Relaxed surfaces of ScIr4In4 (R-3m)

Miller indices refer to the conventional cell with roughly a = 4.5 Å, c = 55.3 Å. A slab's termination, or an adsorbate's site, needn't be the most stable one. Unless it was free, the lattice is the bulk crystal's, which may come from another functional.

A (0001) slab with CH3 added as an adsorbate (CH3In24Ir24Sc6), relaxed in RPBE with the first 45 atoms held:
58
Lattice="0 7.9709 0 -6.903 3.9855 0 0 0 31.8587" pbc="T T F"
In 0 0 6.153
In -2.301 3.985 6.153
In -4.602 7.971 6.153
Ir -2.301 1.328 7.268
Ir -4.602 5.314 7.268
Ir 0 5.314 7.268
In -4.602 2.657 8.063
In 0 2.657 8.063
In -2.301 6.642 8.063
Ir 0 0 9.091
Ir -2.301 3.985 9.091
Ir -4.602 7.971 9.091
Sc -2.301 1.328 10.002
Sc -4.602 5.314 10.002
Sc 0 5.314 10.002
Ir -4.602 2.657 10.965
Ir 0 2.657 10.965
Ir -2.301 6.642 10.965
In 0 0 11.837
In -2.301 3.985 11.837
In -4.602 7.971 11.837
Ir -2.301 1.328 12.825
Ir -4.602 5.314 12.825
Ir 0 5.314 12.825
In -4.602 2.657 13.812
In 0 2.657 13.812
In -2.301 6.642 13.812
Ir 0 0 14.684
Ir -2.301 3.985 14.684
Ir -4.602 7.971 14.684
Sc -2.301 1.328 15.647
Sc -4.602 5.314 15.647
Sc 0 5.314 15.647
Ir -4.602 2.657 16.6
Ir 0 2.657 16.6
Ir -2.301 6.642 16.6
In 0 0 17.575
In -2.301 3.985 17.575
In -4.602 7.971 17.575
Ir -2.301 1.328 18.389
Ir -4.602 5.314 18.389
Ir 0 5.314 18.389
In -4.602 2.657 19.449
In 0 2.657 19.449
In -2.301 6.642 19.449
In -2.247 1.298 21.231
In -4.655 5.283 21.231
In 0 5.376 21.231
Ir -4.586 2.648 22.146
Ir 0 2.675 22.146
Ir -2.316 6.634 22.146
In -2.301 3.986 22.972
In -4.602 7.971 22.972
In 0 0 23.273
C -6.893 3.991 25.501
H -5.992 4.511 25.848
H -0.887 0.526 25.857
H -6.891 10.925 25.857
